Relaxed structures: Cs2Cu2Cd2Se3S

A uniaxial stress strained Cs2Cu2Cd2Se3S along [100]. Positive strain is tensile. Indices refer to the conventional cell of the ordered crystal (Cm). The atoms and the rest of the lattice relaxed, so that the only stress is the imposed one.

Cs2Cu2Cd2Se3S (Cm), relaxed in HSE06:
{"group": "Cm", "cell": {"a": 14.656, "b": 6.766, "c": 6.098, "beta": 90.15}, "sites": [["Cd", "4b", 0.0011, 0.2484, 0.4942], ["Cs", "2a", 0.2449, 0, 0.7599], ["Cs", "2a", 0.2509, 0.5, 0.2384], ["Cu", "2a", 0.0026, 0, 0.0127], ["Cu", "2a", 0.4998, 0, 0.9951], ["S", "2a", 0.1005, 0, 0.2777], ["Se", "2a", 0.1074, 0.5, 0.7256], ["Se", "2a", 0.3937, 0, 0.2673], ["Se", "2a", 0.3979, 0.5, 0.7349]]}

Cs2Cu2Cd2Se3S (Cm), +0.75% uniaxial strain along [100], relaxed in HSE06:
{"group": "Cm", "cell": {"a": 14.77, "b": 6.764, "c": 6.074, "beta": 90.15}, "sites": [["Cd", "4b", 0.0011, 0.2485, 0.4942], ["Cs", "2a", 0.2446, 0, 0.7596], ["Cs", "2a", 0.2512, 0.5, 0.2387], ["Cu", "2a", 0.0026, 0, 0.0127], ["Cu", "2a", 0.4998, 0, 0.995], ["S", "2a", 0.1002, 0, 0.2777], ["Se", "2a", 0.1071, 0.5, 0.7257], ["Se", "2a", 0.394, 0, 0.2673], ["Se", "2a", 0.3982, 0.5, 0.7349]]}

Cs2Cu2Cd2Se3S (Cm), +0.75% uniaxial strain along [100], relaxed in PBEsol:
{"group": "Cm", "cell": {"a": 14.408, "b": 6.528, "c": 5.946, "beta": 90.09}, "sites": [["Cd", "4b", 0.0012, 0.2489, 0.4915], ["Cs", "2a", 0.2445, 0, 0.7574], ["Cs", "2a", 0.2503, 0.5, 0.242], ["Cu", "2a", 0.0033, 0, 0.015], ["Cu", "2a", 0.4994, 0, 0.9964], ["S", "2a", 0.1062, 0, 0.2718], ["Se", "2a", 0.1109, 0.5, 0.7316], ["Se", "2a", 0.3884, 0, 0.2618], ["Se", "2a", 0.3947, 0.5, 0.7409]]}

Cs2Cu2Cd2Se3S (Cm), +0.75% uniaxial strain along [100], relaxed in r2SCAN:
{"group": "Cm", "cell": {"a": 14.72, "b": 6.66, "c": 6.01, "beta": 90.09}, "sites": [["Cd", "4b", 0.0011, 0.2486, 0.4925], ["Cs", "2a", 0.2446, 0, 0.7593], ["Cs", "2a", 0.2505, 0.5, 0.2403], ["Cu", "2a", 0.0031, 0, 0.0136], ["Cu", "2a", 0.4996, 0, 0.9963], ["S", "2a", 0.103, 0, 0.2724], ["Se", "2a", 0.1082, 0.5, 0.7303], ["Se", "2a", 0.3917, 0, 0.2634], ["Se", "2a", 0.3971, 0.5, 0.7394]]}

Cs2Cu2Cd2Se3S (Cm), +1.5% uniaxial strain along [100], relaxed in HSE06:
{"group": "Cm", "cell": {"a": 14.88, "b": 6.764, "c": 6.05, "beta": 90.15}, "sites": [["Cd", "4b", 0.0011, 0.2485, 0.4942], ["Cs", "2a", 0.2444, 0, 0.7593], ["Cs", "2a", 0.2514, 0.5, 0.2391], ["Cu", "2a", 0.0025, 0, 0.0126], ["Cu", "2a", 0.4998, 0, 0.9949], ["S", "2a", 0.0999, 0, 0.2777], ["Se", "2a", 0.1069, 0.5, 0.7258], ["Se", "2a", 0.3943, 0, 0.2673], ["Se", "2a", 0.3984, 0.5, 0.7348]]}

Cs2Cu2Cd2Se3S (Cm), +1.5% uniaxial strain along [100], relaxed in PBEsol:
{"group": "Cm", "cell": {"a": 14.515, "b": 6.526, "c": 5.92, "beta": 90.09}, "sites": [["Cd", "4b", 0.0012, 0.2489, 0.4913], ["Cs", "2a", 0.2442, 0, 0.7573], ["Cs", "2a", 0.2505, 0.5, 0.2423], ["Cu", "2a", 0.0033, 0, 0.0151], ["Cu", "2a", 0.4994, 0, 0.9965], ["S", "2a", 0.106, 0, 0.2717], ["Se", "2a", 0.1106, 0.5, 0.7318], ["Se", "2a", 0.3886, 0, 0.2618], ["Se", "2a", 0.395, 0.5, 0.7409]]}

Cs2Cu2Cd2Se3S (Cm), +1.5% uniaxial strain along [100], relaxed in r2SCAN:
{"group": "Cm", "cell": {"a": 14.83, "b": 6.66, "c": 5.984, "beta": 90.08}, "sites": [["Cd", "4b", 0.0011, 0.2487, 0.4924], ["Cs", "2a", 0.2444, 0, 0.7592], ["Cs", "2a", 0.2507, 0.5, 0.2405], ["Cu", "2a", 0.0031, 0, 0.0136], ["Cu", "2a", 0.4996, 0, 0.9963], ["S", "2a", 0.1028, 0, 0.2724], ["Se", "2a", 0.1079, 0.5, 0.7304], ["Se", "2a", 0.3919, 0, 0.2633], ["Se", "2a", 0.3974, 0.5, 0.7395]]}

Cs2Cu2Cd2Se3S (Cm), +2.25% uniaxial strain along [100], relaxed in HSE06:
{"group": "Cm", "cell": {"a": 14.99, "b": 6.766, "c": 6.026, "beta": 90.15}, "sites": [["Cd", "4b", 0.0012, 0.2486, 0.4942], ["Cs", "2a", 0.2441, 0, 0.7592], ["Cs", "2a", 0.2516, 0.5, 0.2392], ["Cu", "2a", 0.0025, 0, 0.0126], ["Cu", "2a", 0.4998, 0, 0.9949], ["S", "2a", 0.0996, 0, 0.2778], ["Se", "2a", 0.1066, 0.5, 0.7258], ["Se", "2a", 0.3947, 0, 0.2673], ["Se", "2a", 0.3987, 0.5, 0.7347]]}

Cs2Cu2Cd2Se3S (Cm), +2.25% uniaxial strain along [100], relaxed in PBEsol:
{"group": "Cm", "cell": {"a": 14.622, "b": 6.525, "c": 5.894, "beta": 90.08}, "sites": [["Cd", "4b", 0.0012, 0.249, 0.4911], ["Cs", "2a", 0.244, 0, 0.7573], ["Cs", "2a", 0.2508, 0.5, 0.2425], ["Cu", "2a", 0.0032, 0, 0.0152], ["Cu", "2a", 0.4994, 0, 0.9966], ["S", "2a", 0.1058, 0, 0.2716], ["Se", "2a", 0.1103, 0.5, 0.7319], ["Se", "2a", 0.3889, 0, 0.2617], ["Se", "2a", 0.3953, 0.5, 0.7409]]}

Cs2Cu2Cd2Se3S (Cm), +2.25% uniaxial strain along [100], relaxed in r2SCAN:
{"group": "Cm", "cell": {"a": 14.94, "b": 6.66, "c": 5.958, "beta": 90.08}, "sites": [["Cd", "4b", 0.0012, 0.2487, 0.4923], ["Cs", "2a", 0.2441, 0, 0.7592], ["Cs", "2a", 0.2509, 0.5, 0.2407], ["Cu", "2a", 0.0031, 0, 0.0136], ["Cu", "2a", 0.4996, 0, 0.9964], ["S", "2a", 0.1025, 0, 0.2724], ["Se", "2a", 0.1076, 0.5, 0.7305], ["Se", "2a", 0.3922, 0, 0.2633], ["Se", "2a", 0.3977, 0.5, 0.7394]]}

Cs2Cu2Cd2Se3S (Cm), +2.25% uniaxial strain along [100], other dimensions held, relaxed in HSE06:
{"group": "Cm", "cell": {"a": 14.99, "b": 6.764, "c": 6.099, "beta": 90.16}, "sites": [["Cd", "4b", 0.0011, 0.2485, 0.4945], ["Cs", "2a", 0.2444, 0, 0.7582], ["Cs", "2a", 0.2514, 0.5, 0.2397], ["Cu", "2a", 0.0024, 0, 0.0128], ["Cu", "2a", 0.5, 0, 0.9948], ["S", "2a", 0.0986, 0, 0.2777], ["Se", "2a", 0.1058, 0.5, 0.7259], ["Se", "2a", 0.3957, 0, 0.2667], ["Se", "2a", 0.3996, 0.5, 0.7351]]}

Cs2Cu2Cd2Se3S (Cm), +2.25% uniaxial strain along [100], other dimensions held, relaxed in PBEsol:
{"group": "Cm", "cell": {"a": 14.622, "b": 6.532, "c": 5.972, "beta": 90.1}, "sites": [["Cd", "4b", 0.0011, 0.2489, 0.4919], ["Cs", "2a", 0.2443, 0, 0.7564], ["Cs", "2a", 0.2505, 0.5, 0.2428], ["Cu", "2a", 0.0032, 0, 0.015], ["Cu", "2a", 0.4995, 0, 0.9959], ["S", "2a", 0.1045, 0, 0.2719], ["Se", "2a", 0.1095, 0.5, 0.7317], ["Se", "2a", 0.3902, 0, 0.2613], ["Se", "2a", 0.3962, 0.5, 0.7413]]}

Cs2Cu2Cd2Se3S (Cm), +2.25% uniaxial strain along [100], other dimensions held, relaxed in r2SCAN:
{"group": "Cm", "cell": {"a": 14.94, "b": 6.663, "c": 6.036, "beta": 90.09}, "sites": [["Cd", "4b", 0.0011, 0.2486, 0.4928], ["Cs", "2a", 0.2444, 0, 0.7584], ["Cs", "2a", 0.2506, 0.5, 0.2409], ["Cu", "2a", 0.003, 0, 0.0136], ["Cu", "2a", 0.4998, 0, 0.996], ["S", "2a", 0.1013, 0, 0.2724], ["Se", "2a", 0.1069, 0.5, 0.7304], ["Se", "2a", 0.3934, 0, 0.2628], ["Se", "2a", 0.3985, 0.5, 0.7398]]}
